Relaxed structures from a DFT study of a free-standing 1.2 nm diameter [110] nanowire of RuAl (Pm-3m); 36 atoms per repeat

They can include metastable forms, forms that only their symmetry keeps from distorting, and reference structures, such as a clean host or a free molecule. Many lattices were held, and may come from another functional.

A wire (18 Al and 18 Ru atoms), relaxed in PBEsol:
36
Lattice="4.2186 0 0 0 22.3 0 0 -11.15 19.3124" pbc="T F F"
Al 0 3.344 4.723
Al 2.109 5.575 4.692
Al 0 7.806 4.723
Ru 2.109 3.404 5.929
Ru 0 5.575 5.876
Ru 2.109 7.746 5.929
Ru 0 1.373 6.248
Ru 0 9.777 6.248
Al 2.109 5.575 7.413
Al 2.109 1.369 7.512
Al 0 3.523 7.461
Al 0 7.627 7.461
Al 2.109 9.781 7.512
Ru 0 1.397 8.93
Ru 2.109 3.481 8.925
Ru 0 5.575 8.898
Ru 2.109 7.669 8.925
Ru 0 9.753 8.93
Al 2.109 5.575 10.321
Al 2.109 1.332 10.385
Al 0 3.464 10.372
Al 0 7.686 10.372
Al 2.109 9.818 10.385
Ru 2.109 3.518 11.785
Ru 0 5.575 11.811
Ru 2.109 7.632 11.785
Ru 0 1.389 11.873
Ru 0 9.761 11.873
Al 2.109 5.575 13.147
Al 2.109 1.601 13.305
Al 0 3.446 13.271
Al 0 7.704 13.271
Al 2.109 9.549 13.305
Ru 0 5.575 14.604
Ru 2.109 3.754 14.711
Ru 2.109 7.396 14.711

A wire (18 Al and 18 Ru atoms), relaxed in r2SCAN:
36
Lattice="4.2186 0 0 0 22.3 0 0 -11.15 19.3124" pbc="T F F"
Al 0 3.344 4.726
Al 2.109 5.575 4.696
Al 0 7.806 4.726
Ru 2.109 3.399 5.907
Ru 0 5.575 5.867
Ru 2.109 7.751 5.907
Ru 0 1.338 6.204
Ru 0 9.812 6.204
Al 2.109 5.575 7.402
Al 2.109 1.403 7.5
Al 0 3.494 7.454
Al 0 7.656 7.454
Al 2.109 9.747 7.501
Ru 0 1.37 8.928
Ru 2.109 3.488 8.916
Ru 0 5.575 8.894
Ru 2.109 7.662 8.916
Ru 0 9.78 8.928
Al 2.109 5.575 10.329
Al 2.109 1.354 10.39
Al 0 3.441 10.374
Al 0 7.709 10.374
Al 2.109 9.796 10.39
Ru 2.109 3.516 11.794
Ru 0 5.575 11.805
Ru 2.109 7.634 11.794
Ru 0 1.367 11.907
Ru 0 9.782 11.907
Al 2.109 5.575 13.167
Al 2.109 1.608 13.314
Al 0 3.459 13.266
Al 0 7.691 13.266
Al 2.109 9.542 13.314
Ru 0 5.575 14.628
Ru 2.109 3.737 14.737
Ru 2.109 7.412 14.737

A wire (18 Al and 18 Ru atoms, net moment 2.6 μB), relaxed in r2SCAN:
36
Lattice="4.2186 0 0 0 22.3 0 0 -11.15 19.3124" pbc="T F F"
Al 0 3.355 4.713
Al 2.109 5.577 4.699
Al 0 7.794 4.713
Ru 2.109 3.378 5.918
Ru 0 5.575 5.859
Ru 2.109 7.771 5.918
Ru 0 1.318 6.209
Ru 0 9.828 6.211
Al 2.109 5.575 7.425
Al 2.109 1.385 7.514
Al 0 3.537 7.473
Al 0 7.616 7.471
Al 2.109 9.762 7.516
Ru 0 1.344 8.896
Ru 2.109 3.463 8.91
Ru 0 5.578 8.903
Ru 2.109 7.685 8.912
Ru 0 9.807 8.897
Al 2.109 5.574 10.319
Al 2.109 1.362 10.399
Al 0 3.45 10.375
Al 0 7.703 10.375
Al 2.109 9.788 10.4
Ru 2.109 3.508 11.8
Ru 0 5.577 11.817
Ru 2.109 7.639 11.804
Ru 0 1.35 11.893
Ru 0 9.8 11.893
Al 2.109 5.573 13.143
Al 0 3.452 13.247
Al 2.109 1.602 13.309
Al 0 7.698 13.25
Al 2.109 9.552 13.305
Ru 2.109 3.76 14.744
Ru 0 5.57 14.654
Ru 2.109 7.395 14.74
